Relaxed structures from a DFT study of B2H6 adsorbed on amorphous Al2O3 with 7.2 OH per nm²

They can include metastable forms and reference structures, such as a clean host or a free molecule. Learned potentials proposed many of the starting structures, and made any amorphous part.

A slab (Al36B2H20O61), relaxed in r2SCAN+rVV10 with the first 52 atoms held:
119
Lattice="10.3634 0 0 -0.0736 10.699 0 0 0 33" pbc="T T F"
H 0.559 4.656 5
H 9.607 0.713 5.199
H 5.632 10.403 5.731
O 0.467 5.129 5.829
O 9.748 10.666 5.761
H 9.216 6.821 6.071
O 5.081 10.394 6.52
H 5.85 3.325 6.611
H 1.074 0.032 6.696
O 8.667 6.339 6.703
O 9.895 2.857 6.856
O 7.309 9.059 6.923
O 7.394 1.112 7.008
O 5.21 2.731 7.013
O 2.407 3.369 7.13
Al 9.449 4.684 7.081
Al 1.776 5.05 7.104
O 2.843 6.349 7.106
Al 8.641 10.293 7.097
O 1.708 0.529 7.281
Al 1.059 2.227 7.485
Al 5.694 1.061 7.626
O 7.882 4.029 7.639
O 9.609 8.793 7.656
Al 5.698 9.097 7.78
Al 8.473 2.212 7.85
Al 8.071 7.673 7.858
O 3.776 9.044 8.201
Al 3.864 3.176 8.336
O 0.419 4.942 8.326
O 9.387 0.712 8.424
Al 3.141 7.388 8.432
O 4.031 1.361 8.509
O 6.329 7.542 8.528
Al 2.936 10.63 8.5
O 5.972 10.427 8.972
Al 6.879 4.149 9.114
O 0.801 2.328 9.245
O 5.134 4.168 9.174
Al 10.305 8.272 9.16
O 1.593 7.613 9.329
O 9.011 7.104 9.36
O 7.605 2.534 9.503
O 2.728 4.054 9.619
Al 0.226 0.58 9.739
O 4.096 6.629 9.674
Al 0.954 4.024 9.782
O 1.936 10.629 9.955
O 7.274 5.504 10.122
Al 5.875 6.843 10.183
O 9.971 9.604 10.252
Al 4.009 4.947 10.604
Al 5.886 10.12 10.641
Al 8.891 5.935 10.7
O 10.056 4.55 10.953
Al 8.016 1.817 11.089
Al 1.991 7.269 11.084
O 9.744 1.326 11.216
O 6.374 8.45 11.192
O 4.388 10.535 11.498
O 6.888 0.551 11.577
O 2.476 5.649 11.568
O 5.236 5.971 11.619
O 0.271 7.425 11.665
Al 2.553 10.397 11.688
O 4.508 3.572 11.776
Al 10.096 9.125 11.896
O 2.738 8.534 12.065
O 7.63 3.122 12.181
O 2.311 1.426 12.326
O 8.615 5.933 12.509
O 0.878 10.226 12.53
Al 0.403 1.206 12.719
Al 3.493 2.586 12.842
Al 6.01 3.336 12.782
Al 9.679 4.369 12.808
Al 7.066 8.509 12.872
Al 5.353 0.235 13.037
O 8.817 8.62 12.961
O 0.301 2.92 13.335
Al 2.269 5.35 13.311
Al 5.13 6.141 13.323
O 5.076 1.911 13.494
O 0.551 5.519 13.537
Al 9.963 7.046 13.463
H 1.243 3.251 13.664
O 2.618 3.735 13.805
O 6.489 7.148 13.803
O 6.625 9.993 13.789
O 9.407 0.927 13.944
O 6.048 4.718 13.917
O 3.493 6.562 13.875
Al 2.856 8.331 13.936
O 3.9 9.973 13.905
Al 7.641 5.636 14.09
O 0.988 8.053 14.181
O 8.654 4.147 14.338
Al 8.043 10.657 14.662
Al 9.156 2.522 14.852
O 8.855 6.745 14.942
H 3.925 10.08 14.87
H 0.823 8.407 15.063
H 1.557 0.326 15.241
H 8.572 7.59 15.349
O 7.6 1.569 15.352
O 3.043 8.563 15.703
O 8.493 9.422 15.795
H 6.93 1.798 15.997
H 3.912 1.575 16.232
O 10.142 2.56 16.267
H 3.06 7.785 16.259
B 1.683 0.412 16.422
H 9.056 9.669 16.532
H 0.049 3.418 16.594
H 1.944 1.668 16.758
H 2.794 10.613 16.775
B 3.119 1.165 17.027
H 0.801 10.652 17.166
H 3.314 1.274 18.196

A slab (Al36B2H20O61), relaxed in r2SCAN+rVV10 with the first 52 atoms held:
119
Lattice="10.3634 0 0 -0.0736 10.699 0 0 0 33" pbc="T T F"
H 0.559 4.656 5
H 9.607 0.713 5.199
H 5.632 10.403 5.731
O 0.467 5.129 5.829
O 9.748 10.666 5.761
H 9.216 6.821 6.071
O 5.081 10.394 6.52
H 5.85 3.325 6.611
H 1.074 0.032 6.696
O 8.667 6.339 6.703
O 9.895 2.857 6.856
O 7.309 9.059 6.923
O 7.394 1.112 7.008
O 5.21 2.731 7.013
O 2.407 3.369 7.13
Al 9.449 4.684 7.081
Al 1.776 5.05 7.104
O 2.843 6.349 7.106
Al 8.641 10.293 7.097
O 1.708 0.529 7.281
Al 1.059 2.227 7.485
Al 5.694 1.061 7.626
O 7.882 4.029 7.639
O 9.609 8.793 7.656
Al 5.698 9.097 7.78
Al 8.473 2.212 7.85
Al 8.071 7.673 7.858
O 3.776 9.044 8.201
Al 3.864 3.176 8.336
O 0.419 4.942 8.326
O 9.387 0.712 8.424
Al 3.141 7.388 8.432
O 4.031 1.361 8.509
O 6.329 7.542 8.528
Al 2.936 10.63 8.5
O 5.972 10.427 8.972
Al 6.879 4.149 9.114
O 0.801 2.328 9.245
O 5.134 4.168 9.174
Al 10.305 8.272 9.16
O 1.593 7.613 9.329
O 9.011 7.104 9.36
O 7.605 2.534 9.503
O 2.728 4.054 9.619
Al 0.226 0.58 9.739
O 4.096 6.629 9.674
Al 0.954 4.024 9.782
O 1.936 10.629 9.955
O 7.274 5.504 10.122
Al 5.875 6.843 10.183
O 9.971 9.604 10.252
Al 4.009 4.947 10.604
Al 5.885 10.122 10.642
Al 8.891 5.934 10.7
O 10.055 4.548 10.953
Al 8.013 1.817 11.089
Al 1.99 7.269 11.084
O 9.743 1.329 11.211
O 6.371 8.45 11.193
O 4.386 10.535 11.502
O 6.888 0.551 11.577
O 2.474 5.649 11.566
O 5.236 5.97 11.618
O 0.271 7.426 11.668
Al 2.55 10.397 11.691
O 4.507 3.571 11.776
Al 10.092 9.125 11.896
O 2.738 8.533 12.067
O 7.626 3.122 12.18
O 2.304 1.428 12.322
O 8.614 5.932 12.509
O 0.875 10.226 12.533
Al 0.397 1.206 12.714
Al 3.489 2.586 12.838
Al 6.008 3.336 12.783
Al 9.676 4.368 12.807
Al 7.063 8.511 12.874
Al 5.342 0.235 13.044
O 8.814 8.621 12.961
O 0.298 2.917 13.34
Al 2.267 5.351 13.309
Al 5.131 6.14 13.322
O 5.069 1.912 13.5
O 0.549 5.516 13.536
Al 9.963 7.045 13.464
H 1.246 3.25 13.661
O 2.612 3.734 13.802
O 6.488 7.148 13.803
O 6.616 9.995 13.791
O 9.388 0.928 13.924
O 6.047 4.717 13.918
O 3.494 6.558 13.873
Al 2.857 8.329 13.936
O 3.873 9.995 13.908
Al 7.642 5.635 14.091
O 0.993 8.047 14.185
O 8.652 4.143 14.336
Al 8.042 10.651 14.665
Al 9.162 2.519 14.849
O 8.854 6.745 14.94
H 3.887 10.089 14.876
H 0.824 8.393 15.071
H 8.57 7.592 15.345
O 7.621 1.56 15.385
H 1.016 10.624 15.479
O 3.074 8.552 15.699
O 8.483 9.404 15.784
H 7.012 1.774 16.092
H 3.166 7.77 16.243
O 10.143 2.546 16.268
H 2.604 0.958 16.448
B 1.632 0.27 16.483
H 0.244 3.354 16.487
H 9.03 9.615 16.545
H 1.822 9.902 17.232
H 0.736 0.819 17.296
H -0.054 9.741 18.001
B 0.914 10.444 17.992
H 1.491 0.062 19.022

A slab (Al36B2H20O61), relaxed in r2SCAN+rVV10 with the first 52 atoms held:
119
Lattice="10.3634 0 0 -0.0736 10.699 0 0 0 33" pbc="T T F"
H 0.559 4.656 5
H 9.607 0.713 5.199
H 5.632 10.403 5.731
O 0.467 5.129 5.829
O 9.748 10.666 5.761
H 9.216 6.821 6.071
O 5.081 10.394 6.52
H 5.85 3.325 6.611
H 1.074 0.032 6.696
O 8.667 6.339 6.703
O 9.895 2.857 6.856
O 7.309 9.059 6.923
O 7.394 1.112 7.008
O 5.21 2.731 7.013
O 2.407 3.369 7.13
Al 9.449 4.684 7.081
Al 1.776 5.05 7.104
O 2.843 6.349 7.106
Al 8.641 10.293 7.097
O 1.708 0.529 7.281
Al 1.059 2.227 7.485
Al 5.694 1.061 7.626
O 7.882 4.029 7.639
O 9.609 8.793 7.656
Al 5.698 9.097 7.78
Al 8.473 2.212 7.85
Al 8.071 7.673 7.858
O 3.776 9.044 8.201
Al 3.864 3.176 8.336
O 0.419 4.942 8.326
O 9.387 0.712 8.424
Al 3.141 7.388 8.432
O 4.031 1.361 8.509
O 6.329 7.542 8.528
Al 2.936 10.63 8.5
O 5.972 10.427 8.972
Al 6.879 4.149 9.114
O 0.801 2.328 9.245
O 5.134 4.168 9.174
Al 10.305 8.272 9.16
O 1.593 7.613 9.329
O 9.011 7.104 9.36
O 7.605 2.534 9.503
O 2.728 4.054 9.619
Al 0.226 0.58 9.739
O 4.096 6.629 9.674
Al 0.954 4.024 9.782
O 1.936 10.629 9.955
O 7.274 5.504 10.122
Al 5.875 6.843 10.183
O 9.971 9.604 10.252
Al 4.009 4.947 10.604
Al 5.891 10.114 10.64
Al 8.889 5.933 10.705
O 10.063 4.556 10.957
Al 8.011 1.819 11.093
Al 1.992 7.265 11.077
O 9.74 1.323 11.215
O 6.381 8.448 11.196
O 4.389 10.526 11.5
O 6.882 0.551 11.579
O 2.486 5.654 11.574
O 5.233 5.975 11.62
O 0.286 7.438 11.679
Al 2.551 10.411 11.685
O 4.516 3.569 11.77
Al 10.097 9.133 11.895
O 2.75 8.538 12.041
O 7.614 3.12 12.178
O 2.309 1.432 12.322
O 8.625 5.939 12.513
O 0.882 10.229 12.537
Al 0.389 1.209 12.724
Al 3.489 2.596 12.833
Al 6.007 3.334 12.793
Al 9.697 4.383 12.823
Al 7.076 8.514 12.882
Al 5.352 0.24 13.025
O 8.828 8.627 12.965
O 0.316 2.926 13.324
Al 2.278 5.355 13.317
Al 5.142 6.143 13.323
O 5.058 1.904 13.499
O 0.565 5.538 13.542
Al 9.984 7.065 13.484
H 1.237 3.25 13.678
O 2.649 3.752 13.807
O 6.493 7.152 13.807
O 6.601 9.995 13.788
O 9.387 0.935 13.939
O 6.052 4.722 13.921
O 3.5 6.592 13.88
Al 2.859 8.347 13.875
O 3.821 9.973 13.918
Al 7.657 5.637 14.098
O 1.046 8.064 14.222
O 8.663 4.145 14.334
Al 8.016 10.677 14.677
Al 9.164 2.53 14.889
O 8.861 6.763 14.938
H 3.803 10.272 14.85
H 0.815 8.526 15.053
H 8.56 7.604 15.347
O 7.577 1.592 15.359
H 1.455 10.493 15.589
O 3.209 8.342 15.774
O 8.401 9.418 15.794
H 7.008 1.779 16.106
H 3.143 7.46 16.15
O 10.159 2.657 16.265
H 9.102 9.552 16.44
H 3.891 10.377 16.421
H 0.236 1.898 16.651
H 0.597 8.987 16.667
B 1.187 10.052 16.679
B 3.349 9.377 16.829
H 0.756 0.155 17.425
H 2.209 9.745 17.41
H 3.825 8.932 17.835
